Relaxed surfaces of Ge3Bi2Se6 (R-3m)

Miller indices refer to the conventional cell with roughly a = 4.0 Å, c = 58.4 Å. A slab's termination, or an adsorbate's site, needn't be the most stable one. Unless it was free, the lattice is the bulk crystal's, which may come from another functional.

A (0001) slab (2 Bi, 3 Ge and 6 Se atoms), relaxed in r2SCAN+D4 with the first 5 atoms held:
11
Lattice="4.0659 0 0 -2.033 3.5212 0 0 0 31.2382" pbc="T T F"
Ge 0 0 12.395
Se 2.033 1.174 14.009
Ge 0 2.347 15.619
Se 0 0 17.229
Ge 2.033 1.174 18.843
Se 0 0 7.244
Bi 2.033 1.174 8.824
Se 0 2.347 10.827
Se 0 2.347 20.411
Bi 0 0 22.414
Se 2.033 1.174 23.995

A (0 1 -1 11) slab (16 Bi, 24 Ge and 48 Se atoms), relaxed in r2SCAN+D4 with the first 22 atoms held:
88
Lattice="8.1319 0 0 2.033 23.55 0 0 0 26.2394" pbc="T T F"
Se 2.033 2.093 12.812
Se 6.099 2.093 12.812
Se 2.033 6.373 12.811
Se 6.099 6.373 12.811
Ge 4.066 0.122 12.924
Ge 8.132 0.122 12.924
Bi 4.066 4.4 12.922
Bi 8.132 4.4 12.922
Se 4.066 21.679 13.021
Se 8.132 21.679 13.021
Ge 2.033 19.689 13.12
Ge 6.099 19.689 13.12
Se 4.066 17.699 13.219
Se 8.132 17.699 13.219
Bi 2.033 11.428 13.318
Bi 6.099 11.428 13.318
Ge 2.033 15.706 13.315
Ge 6.099 15.706 13.315
Se 4.066 9.456 13.429
Se 8.132 9.456 13.429
Se 4.066 13.735 13.427
Se 8.132 13.735 13.427
Se 4.052 13.408 7.454
Se 8.143 13.408 7.454
Bi 2.032 15.334 7.454
Bi 6.098 15.55 7.517
Se 4.136 17.743 7.497
Se 8.06 17.741 7.497
Ge 6.097 19.437 7.646
Ge 2.032 20.092 7.62
Se 3.917 21.85 7.567
Se 8.281 21.855 7.568
Ge 2.034 23.469 7.706
Se 4.068 8.403 9.84
Se 8.132 8.397 9.838
Se 4.067 3.979 10.005
Se 8.134 3.995 10.028
Bi 2.036 6.631 10.034
Bi 6.096 6.628 10.034
Se 2.03 15.654 10.12
Ge 4.011 17.773 10.143
Ge 8.19 17.769 10.143
Ge 2.029 2.323 10.225
Ge 6.104 2.325 10.225
Bi 4.076 13.265 10.226
Bi 8.118 13.265 10.227
Se 6.096 15.605 10.212
Se 2.033 19.624 10.212
Se 6.097 19.649 10.206
Se 0.001 0.015 10.345
Ge 4.14 21.804 10.268
Ge 8.06 21.806 10.266
Se 4.066 0.011 10.365
Se 2.029 11.347 10.41
Se 6.096 11.345 10.37
Se 4.069 4.482 15.83
Se 8.134 4.483 15.87
Se 2.032 15.817 15.874
Se 6.098 15.814 15.894
Se 8.135 0.223 16.028
Bi 2.023 2.563 16.013
Bi 6.113 2.563 16.013
Ge 4.07 13.505 16.014
Ge 8.127 13.503 16.015
Ge 3.992 17.574 15.972
Ge 8.204 17.572 15.973
Se 2.035 19.73 16.034
Se 6.099 19.754 16.027
Se 4.069 0.174 16.119
Ge 4.121 21.605 16.097
Ge 8.074 21.609 16.096
Bi 4.063 9.197 16.205
Bi 8.135 9.2 16.206
Se 2.032 11.849 16.235
Se 6.097 11.833 16.211
Se 2.031 7.426 16.399
Se 6.099 7.431 16.401
Ge 6.098 15.909 18.533
Ge 6.1 19.286 18.619
Ge 2.035 19.941 18.594
Bi 8.132 0.278 18.722
Se 4.215 17.528 18.672
Se 7.983 17.523 18.671
Se 3.996 21.635 18.743
Se 8.203 21.637 18.743
Bi 4.067 0.495 18.785
Se 2.047 2.421 18.786
Se 6.088 2.42 18.786

A (12-38) slab (16 Bi, 24 Ge and 48 Se atoms), relaxed in r2SCAN+D4 with the first 34 atoms held:
88
Lattice="10.7574 0 0 3.0736 20.0126 0 0 0 25.0191" pbc="T T F"
Ge 11.526 17.888 10.545
Se 3.074 16.225 10.696
Ge 5.379 14.558 10.846
Se 7.684 12.918 11.001
Bi 9.989 10.881 11.085
Se 3.842 6.289 11.159
Se 1.537 9.239 11.24
Bi 6.147 4.647 11.314
Se 8.452 2.61 11.398
Ge 10.757 0.97 11.553
Se 5.379 19.316 11.704
Ge 7.684 17.652 11.855
Se 9.989 15.989 12.006
Ge 12.294 14.322 12.156
Se 3.842 12.682 12.311
Bi 6.147 10.645 12.395
Se 10.757 6.053 12.469
Se 8.452 9.003 12.55
Bi 2.305 4.411 12.624
Se 4.61 2.374 12.708
Ge 6.915 0.734 12.863
Se 12.294 19.08 13.013
Ge 3.842 17.416 13.164
Se 6.147 15.753 13.316
Ge 8.452 14.086 13.466
Se 10.757 12.446 13.621
Bi 2.305 10.409 13.705
Se 6.915 5.817 13.779
Bi 9.221 4.175 13.934
Se 4.61 8.767 13.86
Se 0.768 2.138 14.018
Ge 3.074 0.498 14.173
Se 8.452 18.844 14.323
Ge 10.757 17.18 14.474
Se 4.555 6.984 7.181
Bi 6.73 5.454 7.465
Se 9.263 3.241 7.605
Ge 0.561 1.765 7.965
Se 6.184 19.992 7.968
Se 10.744 16.841 8.336
Ge 8.483 18.285 8.304
Se 11.508 6.846 8.451
Se 5.577 3.275 8.601
Se 9.299 9.959 8.619
Se 4.593 13.539 8.575
Ge 2.428 14.953 8.58
Bi 2.976 5.384 8.652
Bi 7.142 11.497 8.666
Ge 7.754 1.812 8.985
Se 13.24 19.867 9.234
Ge 4.733 18.402 9.323
Se 7.059 16.503 9.49
Ge 9.368 15.143 9.614
Se 7.629 6.568 9.793
Se 5.476 9.673 9.849
Se 11.646 13.278 9.754
Bi 10.053 5.035 9.867
Bi 3.128 11.428 9.919
Ge 3.731 0.993 10.101
Se 1.472 2.843 10.119
Se 9.098 19.478 10.467
Se 2.428 15.591 14.552
Se 6.98 12.214 14.9
Ge 4.721 14.063 14.918
Bi 5.324 3.628 15.1
Se 2.976 5.384 15.17
Se 11.581 8.488 15.226
Bi 9.157 10.021 15.152
Se 7.564 1.778 15.265
Ge 12.915 19.926 15.405
Se 4.467 18.566 15.529
Ge 6.793 16.667 15.696
Se 9.043 15.202 15.785
Ge 11.455 13.245 16.034
Ge 6.024 0.103 16.439
Se 3.859 1.517 16.444
Bi 1.31 3.56 16.353
Se 9.911 5.098 16.4
Bi 5.476 9.672 16.367
Se 2.875 11.781 16.418
Se 7.702 8.21 16.568
Ge 3.043 16.784 16.715
Se 11.539 18.228 16.683
Ge 7.891 13.292 17.054
Se 5.342 15.077 17.051
Se 9.947 11.815 17.414
Bi 1.722 9.603 17.554
Se 3.897 8.072 17.838

A (01-15) slab (16 Bi, 24 Ge and 48 Se atoms), relaxed in r2SCAN+D4 with the first 30 atoms held:
88
Lattice="8.1319 0 0 2.033 20.5512 0 0 0 27.9583" pbc="T T F"
Ge 4.066 15.785 11.934
Ge 8.132 15.785 11.934
Se 2.033 3.605 11.978
Se 6.099 3.605 11.978
Se 2.033 13.93 12.605
Se 6.099 13.93 12.605
Ge 4.066 1.749 12.65
Ge 8.132 1.749 12.65
Bi 4.066 11.688 13.162
Bi 8.132 11.688 13.162
Se 4.066 20.418 13.314
Se 8.132 20.418 13.314
Se 2.033 9.83 13.833
Se 6.099 9.83 13.833
Ge 2.033 18.54 13.979
Ge 6.099 18.54 13.979
Se 4.066 6.699 14.125
Se 8.132 6.699 14.125
Se 4.066 16.662 14.644
Se 8.132 16.662 14.644
Bi 2.033 4.842 14.796
Bi 6.099 4.842 14.796
Ge 2.033 14.78 15.308
Ge 6.099 14.78 15.308
Se 4.066 2.6 15.353
Se 8.132 2.6 15.353
Ge 2.033 0.744 16.025
Ge 6.099 0.744 16.025
Se 4.066 12.924 15.98
Se 8.132 12.924 15.98
Se 4.065 8.869 7.308
Se 8.133 8.867 7.307
Ge 2.033 20.476 7.703
Bi 6.098 7.21 7.949
Bi 2.034 7.21 7.952
Se 3.914 18.881 8.077
Se 8.285 18.881 8.077
Se 4.066 4.62 8.695
Se 8.132 4.622 8.695
Ge 2.034 17.188 8.75
Ge 6.098 16.638 8.9
Se 4.13 15.013 9.276
Se 8.067 15.014 9.277
Ge 2.03 3.094 9.409
Ge 6.102 3.094 9.409
Bi 6.099 12.986 9.95
Bi 2.033 12.871 10.011
Se 4.066 0.876 10.18
Se 8.132 0.887 10.15
Se 4.041 10.976 10.487
Se 8.157 10.975 10.487
Ge 4.139 19.713 10.575
Ge 8.059 19.712 10.575
Se 2.032 7.771 10.676
Se 6.1 7.775 10.672
Bi 4.066 5.916 11.347
Bi 8.132 5.915 11.345
Se 2.033 17.57 11.339
Se 6.099 17.594 11.276
Bi 2.033 10.613 16.611
Bi 6.098 10.615 16.613
Se 6.099 19.51 16.62
Se 2.033 19.486 16.682
Se 4.067 8.758 17.282
Se 8.131 8.754 17.287
Ge 3.993 17.368 17.383
Ge 8.204 17.368 17.383
Se 2.058 5.553 17.472
Se 6.074 5.554 17.472
Se 6.099 15.643 17.808
Se 2.033 15.653 17.778
Bi 4.066 3.658 17.947
Bi 8.132 3.543 18.009
Ge 4.069 13.435 18.55
Ge 8.128 13.435 18.549
Se 1.968 1.516 18.682
Se 6.164 1.515 18.681
Ge 2.033 20.442 19.058
Ge 6.098 19.892 19.208
Se 2.033 11.909 19.263
Se 6.099 11.907 19.263
Se 4.218 18.199 19.881
Se 7.979 18.2 19.881
Bi 4.065 9.319 20.006
Bi 8.133 9.319 20.009
Ge 6.099 16.604 20.255
Se 2.033 7.66 20.65
Se 6.098 7.662 20.651

A (01-18) slab (8 Bi, 12 Ge and 24 Se atoms), relaxed in r2SCAN+D4 with the first 16 atoms held:
44
Lattice="4.0659 0 0 0 21.8192 0 0 0 27.3697" pbc="T T F"
Ge 0 13.617 11.364
Se 2.033 11.655 11.729
Ge 0 9.697 12.096
Se 2.033 7.738 12.462
Ge 0 5.776 12.827
Se 2.033 3.839 13.204
Bi 0 1.537 13.407
Se 0 18.279 13.587
Se 2.033 21.418 13.783
Bi 2.033 16.34 13.963
Se 0 14.039 14.166
Ge 2.033 12.102 14.543
Se 0 10.14 14.907
Ge 2.033 8.181 15.274
Se 0 6.223 15.641
Ge 2.033 4.261 16.006
Se 0 21.486 7.184
Bi 2.033 19.748 7.562
Se 0 17.067 7.888
Ge 2.033 15.444 8.335
Se 0 13.102 8.844
Ge 2.033 11.42 9.176
Se 0 9.22 9.546
Ge 2.033 7.513 9.893
Se 0 5.398 10.237
Se 2.033 19.885 10.336
Bi 2.033 3.303 10.447
Se 0 1.257 10.698
Bi 0 17.948 10.716
Se 2.033 15.571 10.915
Se 0 2.307 16.454
Se 2.033 16.62 16.672
Bi 2.033 21.749 16.654
Bi 0 14.575 16.923
Se 0 19.812 17.033
Se 2.033 12.48 17.133
Ge 0 10.364 17.477
Se 2.033 8.657 17.824
Ge 0 6.458 18.194
Se 2.033 4.775 18.526
Ge 0 2.433 19.035
Se 2.033 0.811 19.481
Bi 0 19.949 19.808
Se 2.033 18.21 20.186

A (0 1 -1 11) slab (8 Bi, 12 Ge and 24 Se atoms), relaxed in r2SCAN+D4 with the first 22 atoms held:
44
Lattice="4.0659 0 0 2.033 23.55 0 0 0 23.9123" pbc="T T F"
Se 4.066 10.199 10.176
Se 4.066 14.479 10.175
Ge 2.033 8.229 10.288
Bi 2.033 12.507 10.286
Se 4.066 6.235 10.385
Ge 2.033 4.245 10.484
Se 4.066 2.255 10.583
Ge 2.033 0.262 10.679
Bi 4.066 19.534 10.682
Se 2.033 17.562 10.793
Se 2.033 21.842 10.791
Se 2.033 8.269 13.121
Se 2.033 12.548 13.12
Ge 4.066 6.298 13.233
Bi 4.066 10.576 13.23
Se 2.033 4.305 13.33
Ge 4.066 2.315 13.429
Se 2.033 0.325 13.527
Bi 2.033 17.604 13.627
Ge 2.033 21.882 13.624
Se 4.066 15.632 13.737
Se 4.066 19.911 13.736
Se 2.033 16.502 7.232
Se 2.033 12.052 7.323
Bi 4.066 14.73 7.394
Ge 4.066 10.411 7.567
Se 2.033 8.051 7.723
Ge 4.066 6.337 7.826
Se 2.033 4.118 7.892
Se 4.066 19.635 7.941
Ge 4.066 2.376 8.008
Bi 2.033 21.683 7.988
Se 2.033 0.245 8.064
Se 4.066 6.315 15.848
Ge 2.033 4.184 15.905
Bi 2.033 8.428 15.924
Se 4.066 2.443 16.02
Se 4.066 10.476 15.971
Ge 2.033 0.223 16.086
Se 2.033 22.06 16.189
Ge 4.066 19.7 16.345
Bi 4.066 15.381 16.518
Se 2.033 18.059 16.589
Se 2.033 13.609 16.68

A (12-35) slab (16 Bi, 24 Ge and 48 Se atoms), relaxed in r2SCAN+D4 with the first 38 atoms held:
88
Lattice="10.7574 0 0 -0.7684 19.8199 0 0 0 26.2484" pbc="T T F"
Se 3.074 0.607 10.88
Se 9.221 10.342 11.083
Ge 4.61 18.777 11.14
Se 0.768 7.393 11.198
Se 6.915 17.128 11.401
Bi 3.074 5.765 11.461
Se 5.379 3.738 11.679
Ge 9.221 15.474 11.661
Ge 7.684 2.112 11.942
Se 0.768 13.848 11.925
Bi 3.074 11.821 12.143
Se 9.989 0.458 12.202
Se 5.379 10.193 12.406
Se 7.684 7.244 12.52
Ge 0.768 18.628 12.463
Se 3.074 16.979 12.724
Bi 9.989 5.616 12.783
Se 1.537 3.589 13.001
Ge 5.379 15.325 12.984
Se 7.684 13.699 13.247
Ge 3.842 1.963 13.265
Se 6.147 0.309 13.525
Bi 9.989 11.672 13.465
Se 1.537 10.044 13.728
Se 3.842 7.095 13.843
Ge 7.684 18.479 13.785
Se 9.989 16.83 14.046
Bi 6.147 5.467 14.106
Se 8.452 3.44 14.324
Ge 1.537 15.176 14.306
Ge 0 1.814 14.587
Se 3.842 13.55 14.57
Se 2.305 0.16 14.847
Bi 6.147 11.523 14.788
Se 8.452 9.895 15.051
Ge 3.842 18.33 15.108
Se 0 6.946 15.165
Se 6.147 16.681 15.369
Se 1.488 7.81 7.177
Bi 3.657 6.301 7.561
Se 6.222 4.138 7.833
Ge 8.254 2.665 8.306
Se 0.044 0.885 8.431
Se 8.438 7.765 8.461
Bi -0.085 6.322 8.763
Se 2.506 4.216 8.868
Ge 1.621 19.012 8.872
Se 3.841 17.563 8.999
Ge 4.717 2.785 9.318
Ge 6.301 15.69 9.381
Se 8.457 14.278 9.476
Se 7.091 0.845 9.699
Se 4.568 7.581 9.801
Se 2.348 10.662 9.798
Bi 0.142 12.116 9.768
Ge 8.585 19.209 9.886
Bi 6.988 6.045 9.991
Se 0.166 17.343 10.185
Se 9.172 3.871 10.393
Ge 2.467 15.961 10.394
Ge 0.686 2.042 10.467
Se 4.738 14.102 10.65
Bi 6.972 12.251 10.96
Bi 2.248 5.037 15.288
Se 4.482 3.186 15.598
Ge 8.535 15.246 15.781
Ge 6.754 1.327 15.854
Se 0.049 13.417 15.856
Se 8.287 19.765 16.063
Bi 2.233 11.242 16.257
Se 4.652 9.707 16.447
Ge -0.133 17.899 16.362
Bi 9.079 5.172 16.48
Se 6.873 6.626 16.451
Se 2.13 16.443 16.549
Se 0.764 3.01 16.772
Ge 2.92 1.598 16.867
Ge 4.504 14.503 16.93
Se 4.612 19.545 17.249
Se 6.714 13.072 17.38
Ge 6.832 18.096 17.376
Bi 9.306 10.966 17.485
Se 0.782 9.523 17.787
Se 9.177 16.403 17.817
Ge 0.967 14.623 17.943
Se 2.999 13.15 18.415
Bi 5.564 10.986 18.687
Se 7.732 9.478 19.071
